Relaxed crystal structures

BaP2O5F2 (C2), relaxed in r2SCAN:
{"group": "C2", "cell": {"a": 7.916, "b": 7.146, "c": 4.981, "beta": 85.89}, "sites": [["Ba", "2b", 0, 0.452, 0.5], ["P", "4c", 0.1492, 0.0097, 0.1558], ["O", "2a", 0, 0.1038, 0], ["O", "4c", 0.2995, -0.0416, -0.0227], ["O", "4c", 0.179, 0.1197, 0.4012], ["F", "4c", 0.0576, -0.1782, 0.2473]]}

BaP2O5F2 (C2), relaxed in r2SCAN:
{"group": "C2", "cell": {"a": 8.56, "b": 6.093, "c": 6.897, "beta": 104.53}, "sites": [["Ba", "2b", 0, 0.48, 0.5], ["P", "4c", 0.0973, -0.024, 0.2007], ["O", "2a", 0, 0.0974, 0], ["F", "4c", 0.2521, -0.1065, 0.1363], ["O", "4c", 0.1573, 0.1443, 0.3582], ["O", "4c", 0.0087, -0.2196, 0.2404]]}

BaP2O5F2 (C2), relaxed in LDA:
{"group": "C2", "cell": {"a": 7.811, "b": 6.932, "c": 4.844, "beta": 86.02}, "sites": [["Ba", "2b", 0, 0.452, 0.5], ["P", "4c", 0.15, 0.008, 0.1601], ["O", "2a", 0, 0.1061, 0], ["O", "4c", 0.3033, -0.0453, -0.0201], ["O", "4c", 0.1796, 0.1194, 0.4145], ["F", "4c", 0.0557, -0.1853, 0.2488]]}

BaS2O7 (C2), relaxed in r2SCAN:
{"group": "C2", "cell": {"a": 7.906, "b": 7.006, "c": 5.125, "beta": 86}, "sites": [["Ba", "2b", 0, 0.46, 0.5], ["S", "4c", 0.1411, -0.0306, 0.1611], ["O", "2a", 0, 0.0866, 0], ["O", "4c", 0.29, -0.0547, -0.0169], ["O", "4c", 0.1725, 0.1026, 0.3712], ["O", "4c", 0.0601, -0.2053, 0.246]]}
